Relaxed structures from a DFT study of the Si vacancy at the perfect 60° dislocation in Si (Fd-3m)

They can include metastable forms and reference structures, such as a clean host or a free molecule. Learned potentials proposed many of the starting structures, and made any amorphous part.

The defect in the dipole's cell (Si575), relaxed in r2SCAN:
575
Lattice="18.2425 -18.9558 -1.0481 21.6862 18.9558 0.6063 0 0 15.3992" pbc="T T T"
Si 23.919 -0.36 -0.258
Si 22.132 -3.53 -0.056
Si 17.63 -2.758 -0.07
Si 19.818 -16.199 0.021
Si 22.105 -15.396 0.028
Si 20.063 -6.706 0.043
Si 22.277 -5.896 0.037
Si 15.481 -3.598 0.003
Si 24.345 -2.693 -0.044
Si 15.475 -15.429 0.082
Si 15.633 -13.08 0.145
Si 22.276 -13.024 0.074
Si 24.55 -12.253 0.109
Si 17.841 -12.245 0.094
Si 17.894 -9.885 0.108
Si 24.604 -9.851 0.102
Si 20.107 -9.071 0.079
Si 13.502 -6.837 0.148
Si 26.867 -6.598 0.102
Si 15.643 -5.951 0.086
Si 11.298 -3.188 0.143
Si 29.145 -3.213 0.103
Si 13.539 -9.155 0.181
Si 26.858 -9.039 0.154
Si 29.116 -5.698 0.16
Si 11.341 -9.888 0.349
Si 10.891 -0.938 0.33
Si 31.589 -2.624 0.404
Si 9.129 -6.158 0.482
Si 38.788 -0.424 0.532
Si 6.916 -6.806 0.601
Si 9.144 -3.87 0.588
Si 32.344 -0.343 0.606
Si 34.579 0.394 0.575
Si 4.992 -2.753 0.761
Si 34.943 2.735 0.756
Si 33.022 6.763 0.899
Si 5.432 -0.415 0.976
Si 7.707 0.308 1.042
Si 1.141 0.411 0.985
Si 29.367 0.762 1.025
Si 30.784 3.878 0.957
Si 30.802 6.152 1.026
Si 8.395 2.621 1.135
Si 28.603 9.84 1.133
Si 28.696 2.984 1.22
Si 10.836 3.294 1.337
Si 10.838 5.751 1.29
Si 26.474 6.729 1.27
Si 13.086 9.071 1.308
Si 26.419 9.067 1.273
Si 24.308 13.057 1.349
Si 17.673 5.914 1.422
Si 24.295 5.949 1.377
Si 13.09 6.642 1.351
Si 19.884 6.712 1.417
Si 19.836 9.074 1.396
Si 15.344 9.866 1.373
Si 22.048 9.878 1.369
Si 22.098 12.236 1.398
Si 15.394 12.261 1.381
Si 17.668 13.023 1.42
Si 24.461 15.411 1.425
Si 15.617 2.727 1.482
Si 22.303 2.753 1.514
Si 17.825 3.549 1.496
Si 24.439 3.608 1.465
Si 17.836 15.39 1.479
Si 20.12 16.189 1.487
Si 27.337 -0.265 1.609
Si 16.113 0.39 1.649
Si 13.974 -0.458 1.668
Si 20.578 -0.4 1.687
Si 22.769 0.42 1.666
Si 20.957 -2.747 1.848
Si 18.77 -3.558 1.868
Si 25.567 -3.474 1.914
Si 14.377 -2.809 1.923
Si 16.514 -16.236 1.989
Si 18.752 -15.398 1.958
Si 18.928 -13.036 2.009
Si 21.167 -12.23 1.999
Si 21.224 -9.86 2.004
Si 16.801 -9.093 2.04
Si 23.463 -9.065 2.017
Si 16.747 -6.739 2.01
Si 23.433 -6.682 1.973
Si 18.932 -5.918 1.961
Si 25.669 -5.86 2.006
Si 12.366 -3.912 2.047
Si 27.813 -2.59 1.964
Si 14.582 -12.258 2.081
Si 14.618 -9.922 2.102
Si 27.975 -9.901 2.1
Si 30.235 -6.59 2.122
Si 12.437 -6.194 2.126
Si 10.237 -9.171 2.312
Si 32.531 -5.884 2.263
Si 32.667 -3.505 2.324
Si 10.232 -6.871 2.371
Si 35.006 -2.766 2.376
Si 31.289 0.685 2.425
Si 8.126 -2.961 2.549
Si 35.535 -0.44 2.502
Si 37.79 0.379 2.493
Si 5.87 -5.978 2.55
Si 5.94 -3.649 2.651
Si 33.972 3.62 2.706
Si 10.844 -0.903 2.776
Si 31.773 2.949 2.802
Si 34.065 5.948 2.793
Si 2.184 -0.401 2.912
Si 4.473 0.404 2.945
Si 8.565 -0.675 2.962
Si 4.947 2.744 3.001
Si 29.715 6.832 2.993
Si 29.695 9.131 3.046
Si 7.294 3.47 3.061
Si 7.418 5.866 3.091
Si 27.578 5.968 3.186
Si 9.706 6.613 3.19
Si 11.963 9.924 3.21
Si 25.326 9.896 3.194
Si 25.355 12.231 3.248
Si 12.143 2.626 3.316
Si 27.687 3.623 3.262
Si 14.28 5.882 3.296
Si 21.007 5.919 3.343
Si 16.515 6.695 3.334
Si 23.19 6.736 3.3
Si 16.481 9.074 3.306
Si 23.138 9.085 3.286
Si 18.72 9.862 3.321
Si 18.775 12.23 3.342
Si 21.015 13.032 3.333
Si 18.987 2.751 3.44
Si 25.567 2.788 3.373
Si 14.388 3.498 3.371
Si 21.168 3.56 3.419
Si 21.191 15.391 3.401
Si 23.436 16.215 3.379
Si 12.687 0.305 3.496
Si 17.235 -0.419 3.609
Si 23.985 -0.381 3.61
Si 19.404 0.406 3.585
Si 26.176 0.49 3.568
Si 15.494 -3.6 3.847
Si 22.123 -3.542 3.796
Si 17.642 -2.763 3.783
Si 24.341 -2.729 3.808
Si 19.814 -16.198 3.875
Si 15.47 -15.431 3.928
Si 22.098 -15.393 3.88
Si 22.268 -13.025 3.924
Si 17.842 -12.25 3.946
Si 20.105 -9.078 3.929
Si 20.059 -6.712 3.891
Si 15.646 -5.955 3.941
Si 22.272 -5.911 3.886
Si 11.222 -3.004 3.857
Si 15.633 -13.077 3.988
Si 24.543 -12.259 3.958
Si 17.893 -9.888 3.959
Si 24.594 -9.864 3.952
Si 26.85 -9.062 4.008
Si 26.845 -6.635 3.958
Si 29.098 -5.748 4.023
Si 29.094 -3.299 3.966
Si 13.547 -9.184 4.061
Si 13.518 -6.874 4.052
Si 11.341 -9.908 4.205
Si 31.524 -2.648 4.224
Si 9.139 -6.105 4.324
Si 32.122 -0.328 4.344
Si 9.138 -3.805 4.415
Si 38.812 -0.434 4.406
Si 34.44 0.403 4.392
Si 6.924 -6.763 4.45
Si 5.017 -2.758 4.627
Si 34.931 2.734 4.598
Si 1.136 0.414 4.841
Si 30.811 3.781 4.799
Si 33.019 6.74 4.753
Si 5.526 -0.428 4.869
Si 30.806 6.079 4.875
Si 7.874 0.285 4.98
Si 8.425 2.626 4.995
Si 28.601 9.885 4.99
Si 10.842 5.757 5.144
Si 26.443 6.812 5.076
Si 26.405 9.131 5.099
Si 10.851 3.302 5.195
Si 24.3 5.938 5.209
Si 13.093 6.646 5.201
Si 13.086 9.074 5.158
Si 19.835 9.076 5.246
Si 15.346 9.859 5.227
Si 22.047 9.886 5.216
Si 15.399 12.247 5.24
Si 22.098 12.244 5.249
Si 24.317 13.046 5.202
Si 15.602 2.728 5.327
Si 22.302 2.753 5.345
Si 28.72 2.954 5.27
Si 17.815 3.544 5.343
Si 24.451 3.584 5.283
Si 17.667 5.913 5.271
Si 19.881 6.711 5.264
Si 17.672 13.013 5.276
Si 17.845 15.377 5.34
Si 24.475 15.406 5.286
Si 20.124 16.183 5.343
Si 13.845 -0.503 5.488
Si 20.57 -0.408 5.516
Si 16.012 0.379 5.477
Si 22.742 0.413 5.483
Si 27.263 -0.315 5.614
Si 18.767 -3.567 5.722
Si 20.95 -2.755 5.699
Si 16.5 -16.235 5.841
Si 18.744 -15.404 5.814
Si 23.419 -6.698 5.828
Si 18.935 -5.926 5.813
Si 12.296 -3.743 5.81
Si 25.546 -3.499 5.774
Si 14.382 -2.812 5.76
Si 27.793 -2.631 5.835
Si 18.921 -13.043 5.865
Si 14.593 -12.278 5.938
Si 21.162 -12.239 5.854
Si 21.216 -9.869 5.858
Si 16.803 -9.096 5.892
Si 23.455 -9.078 5.87
Si 16.751 -6.74 5.862
Si 12.391 -6.069 5.942
Si 25.654 -5.881 5.863
Si 14.631 -9.952 5.964
Si 27.973 -9.907 5.955
Si 30.23 -6.604 5.982
Si 32.523 -5.877 6.105
Si 10.242 -9.153 6.153
Si 10.225 -6.85 6.211
Si 32.645 -3.492 6.154
Si 34.989 -2.761 6.216
Si 35.467 -0.427 6.317
Si 37.749 0.382 6.328
Si 31.377 0.647 6.322
Si 5.886 -5.969 6.414
Si 8.188 -2.958 6.425
Si 29.095 0.876 6.392
Si 5.984 -3.637 6.52
Si 33.996 3.62 6.565
Si 34.073 5.946 6.648
Si 31.81 2.936 6.673
Si 2.157 -0.4 6.757
Si 4.43 0.413 6.763
Si 4.942 2.747 6.846
Si 29.709 6.837 6.822
Si 8.768 -0.731 6.92
Si 7.292 3.481 6.904
Si 7.414 5.871 6.938
Si 29.703 9.137 6.881
Si 27.501 6.161 7.022
Si 9.704 6.613 7.041
Si 27.566 3.881 7.065
Si 14.277 5.877 7.149
Si 23.189 6.741 7.13
Si 23.14 9.09 7.127
Si 11.962 9.916 7.066
Si 25.333 9.888 7.061
Si 25.369 12.229 7.107
Si 12.146 2.595 7.175
Si 25.548 2.798 7.21
Si 14.386 3.488 7.225
Si 21.008 5.918 7.187
Si 16.513 6.69 7.187
Si 16.479 9.071 7.162
Si 18.718 9.86 7.175
Si 18.772 12.228 7.2
Si 21.012 13.028 7.189
Si 23.422 16.214 7.225
Si 18.983 2.749 7.282
Si 21.164 3.557 7.255
Si 21.182 15.388 7.259
Si 17.221 -0.419 7.423
Si 12.752 0.278 7.419
Si 19.397 0.403 7.413
Si 25.952 0.447 7.43
Si 23.816 -0.397 7.465
Si 22.107 -3.554 7.649
Si 17.63 -2.761 7.628
Si 19.809 -16.205 7.731
Si 22.098 -15.403 7.734
Si 20.05 -6.72 7.747
Si 22.261 -5.92 7.74
Si 15.481 -3.6 7.703
Si 24.314 -2.73 7.659
Si 15.464 -15.441 7.793
Si 22.268 -13.033 7.777
Si 17.834 -12.255 7.8
Si 24.543 -12.265 7.812
Si 17.886 -9.894 7.813
Si 24.593 -9.869 7.806
Si 20.098 -9.084 7.783
Si 13.502 -6.839 7.849
Si 26.843 -6.637 7.813
Si 15.644 -5.954 7.787
Si 29.091 -3.294 7.828
Si 11.3 -3.186 7.843
Si 15.626 -13.089 7.852
Si 13.539 -9.158 7.882
Si 26.848 -9.064 7.862
Si 29.094 -5.746 7.881
Si 10.895 -0.937 8.028
Si 11.34 -9.892 8.05
Si 31.53 -2.647 8.073
Si 9.13 -6.154 8.188
Si 6.917 -6.802 8.309
Si 9.146 -3.866 8.291
Si 38.754 -0.421 8.27
Si 32.195 -0.347 8.251
Si 34.469 0.388 8.276
Si 4.994 -2.753 8.462
Si 34.928 2.72 8.462
Si 30.784 3.827 8.627
Si 33.019 6.758 8.595
Si 5.436 -0.415 8.678
Si 7.711 0.308 8.743
Si 1.121 0.407 8.705
Si 30.805 6.113 8.712
Si 29.019 0.925 8.837
Si 8.396 2.622 8.835
Si 28.6 9.844 8.847
Si 28.61 3.172 8.982
Si 10.838 3.295 9.037
Si 10.838 5.752 8.992
Si 26.426 6.806 8.997
Si 13.085 9.074 9.013
Si 26.397 9.122 8.99
Si 24.311 13.049 9.047
Si 24.41 3.618 9.097
Si 17.673 5.912 9.12
Si 24.273 5.959 9.054
Si 13.091 6.644 9.054
Si 19.886 6.709 9.112
Si 19.837 9.072 9.094
Si 15.342 9.87 9.08
Si 22.049 9.876 9.066
Si 22.1 12.234 9.097
Si 15.389 12.268 9.094
Si 17.664 13.027 9.129
Si 24.464 15.404 9.125
Si 15.617 2.726 9.18
Si 22.277 2.756 9.195
Si 17.825 3.546 9.193
Si 17.824 15.397 9.196
Si 20.11 16.19 9.198
Si 16.117 0.388 9.345
Si 13.978 -0.46 9.366
Si 20.522 -0.41 9.389
Si 27.145 -0.278 9.39
Si 22.688 0.417 9.37
Si 18.759 -3.568 9.572
Si 25.544 -3.479 9.622
Si 14.377 -2.813 9.623
Si 20.943 -2.753 9.552
Si 16.491 -16.241 9.704
Si 18.737 -15.404 9.667
Si 18.92 -13.042 9.715
Si 21.161 -12.236 9.703
Si 21.219 -9.866 9.708
Si 16.789 -9.105 9.744
Si 23.457 -9.07 9.72
Si 16.738 -6.75 9.714
Si 23.423 -6.689 9.678
Si 18.923 -5.928 9.665
Si 25.655 -5.865 9.712
Si 12.366 -3.916 9.748
Si 27.779 -2.582 9.678
Si 14.558 -12.277 9.784
Si 14.603 -9.94 9.806
Si 27.973 -9.904 9.809
Si 30.226 -6.592 9.84
Si 12.434 -6.201 9.826
Si 10.232 -9.182 10.013
Si 32.515 -5.858 9.969
Si 32.624 -3.464 10.027
Si 10.23 -6.879 10.073
Si 34.967 -2.75 10.082
Si 31.086 0.669 10.067
Si 35.381 -0.409 10.249
Si 37.694 0.384 10.218
Si 5.869 -5.975 10.255
Si 8.128 -2.958 10.251
Si 5.942 -3.646 10.354
Si 33.923 3.589 10.403
Si 10.849 -0.904 10.475
Si 31.719 2.882 10.493
Si 34.036 5.917 10.492
Si 2.19 -0.405 10.613
Si 4.478 0.404 10.646
Si 8.57 -0.674 10.662
Si 4.95 2.744 10.703
Si 29.708 6.791 10.689
Si 29.698 9.1 10.747
Si 7.296 3.47 10.763
Si 7.418 5.865 10.794
Si 27.529 6.045 10.909
Si 9.706 6.611 10.895
Si 11.961 9.923 10.92
Si 25.316 9.912 10.921
Si 12.146 2.625 11.016
Si 25.494 2.853 11.02
Si 27.606 3.724 11.002
Si 14.283 5.881 10.997
Si 21 5.919 11.044
Si 16.519 6.693 11.035
Si 23.183 6.732 10.996
Si 16.483 9.073 11.008
Si 23.135 9.083 10.985
Si 18.722 9.859 11.021
Si 18.777 12.227 11.043
Si 25.351 12.241 10.961
Si 21.018 13.027 11.034
Si 18.982 2.748 11.14
Si 14.392 3.496 11.072
Si 21.162 3.562 11.114
Si 21.193 15.387 11.102
Si 23.438 16.21 11.079
Si 12.692 0.305 11.196
Si 17.22 -0.427 11.316
Si 23.873 -0.366 11.319
Si 19.385 0.401 11.299
Si 25.997 0.56 11.257
Si 15.484 -3.616 11.549
Si 22.121 -3.535 11.501
Si 17.631 -2.773 11.486
Si 24.332 -2.693 11.51
Si 19.817 -16.198 11.572
Si 15.429 -15.439 11.635
Si 22.1 -15.39 11.579
Si 22.272 -13.022 11.625
Si 17.83 -12.255 11.647
Si 20.102 -9.077 11.631
Si 20.059 -6.711 11.595
Si 15.628 -5.977 11.643
Si 22.273 -5.901 11.589
Si 11.223 -3.006 11.557
Si 15.614 -13.085 11.691
Si 24.544 -12.253 11.66
Si 17.888 -9.892 11.661
Si 24.597 -9.856 11.654
Si 26.849 -9.051 11.713
Si 26.846 -6.617 11.662
Si 29.084 -5.726 11.735
Si 29.083 -3.263 11.673
Si 13.509 -9.229 11.761
Si 13.497 -6.908 11.753
Si 11.297 -9.983 11.903
Si 31.469 -2.609 11.94
Si 9.138 -6.107 12.023
Si 6.925 -6.77 12.148
Si 9.139 -3.807 12.115
Si 38.799 -0.431 12.087
Si 31.75 -0.237 12.192
Si 34.226 0.431 12.165
Si 5.018 -2.755 12.327
Si 34.872 2.728 12.313
Si 32.94 6.641 12.45
Si 1.13 0.415 12.529
Si 30.64 3.542 12.501
Si 5.535 -0.427 12.566
Si 30.718 5.903 12.565
Si 7.88 0.286 12.679
Si 8.43 2.627 12.695
Si 28.601 9.876 12.685
Si 28.513 2.558 12.84
Si 10.845 5.755 12.845
Si 26.433 6.822 12.821
Si 26.402 9.138 12.826
Si 10.854 3.302 12.896
Si 24.287 5.95 12.917
Si 13.095 6.644 12.903
Si 13.088 9.071 12.86
Si 19.836 9.072 12.947
Si 15.345 9.866 12.925
Si 22.049 9.877 12.921
Si 22.1 12.236 12.95
Si 15.396 12.259 12.935
Si 24.315 13.05 12.912
Si 15.606 2.725 13.03
Si 17.82 3.541 13.048
Si 24.433 3.602 12.985
Si 17.67 5.909 12.973
Si 19.883 6.707 12.969
Si 17.67 13.017 12.971
Si 17.836 15.382 13.03
Si 24.477 15.407 12.989
Si 20.119 16.183 13.036
Si 22.289 2.765 13.051
Si 13.842 -0.507 13.192
Si 20.554 -0.405 13.239
Si 27.405 0.21 13.154
Si 16.009 0.376 13.185
Si 22.716 0.428 13.214
Si 18.765 -3.568 13.424
Si 20.947 -2.751 13.403
Si 16.502 -16.23 13.53
Si 18.748 -15.396 13.506
Si 23.464 -6.629 13.527
Si 18.93 -5.928 13.513
Si 12.292 -3.751 13.51
Si 25.633 -3.321 13.465
Si 14.377 -2.818 13.46
Si 27.914 -2.307 13.504
Si 18.93 -13.031 13.56
Si 14.563 -12.297 13.637
Si 21.174 -12.219 13.552
Si 21.237 -9.841 13.556
Si 16.79 -9.104 13.59
Si 23.482 -9.031 13.569
Si 16.745 -6.748 13.562
Si 12.383 -6.079 13.64
Si 25.713 -5.763 13.558
Si 14.615 -9.968 13.662
Si 27.977 -9.9 13.653
Si 30.235 -6.594 13.676
Si 10.232 -9.175 13.847
Si 32.525 -5.86 13.801
Si 32.643 -3.468 13.849
Si 10.219 -6.867 13.906
Si 34.991 -2.753 13.907
Si 35.455 -0.415 13.979
Si 37.747 0.387 14.002
Si 5.886 -5.969 14.11
Si 8.187 -2.958 14.123
Si 5.984 -3.637 14.217
Si 33.918 3.582 14.277
Si 2.166 -0.398 14.44
Si 31.01 0.662 14.423
Si 31.705 2.905 14.43
Si 34.036 5.911 14.351
Si 4.436 0.415 14.454
Si 4.948 2.749 14.542
Si 29.709 6.798 14.503
Si 8.766 -0.732 14.62
Si 7.296 3.484 14.602
Si 7.418 5.874 14.637
Si 29.697 9.107 14.568
Si 27.62 3.695 14.705
Si 27.544 6.018 14.69
Si 9.707 6.617 14.74
Si 14.278 5.873 14.849
Si 23.142 9.084 14.837
Si 11.965 9.923 14.763
Si 25.334 9.89 14.779
Si 25.369 12.231 14.816
Si 12.147 2.593 14.875
Si 25.516 2.84 14.943
Si 14.387 3.486 14.926
Si 21.01 5.919 14.898
Si 16.514 6.689 14.886
Si 23.195 6.734 14.851
Si 16.48 9.07 14.857
Si 18.718 9.858 14.872
Si 18.773 12.226 14.892
Si 21.012 13.025 14.884
Si 21.184 15.385 14.949
Si 23.422 16.217 14.921
Si 18.991 2.751 14.992
Si 21.175 3.56 14.973
Si 17.223 -0.417 15.133
Si 12.748 0.276 15.12
Si 19.399 0.405 15.132
Si 26.07 0.541 15.095
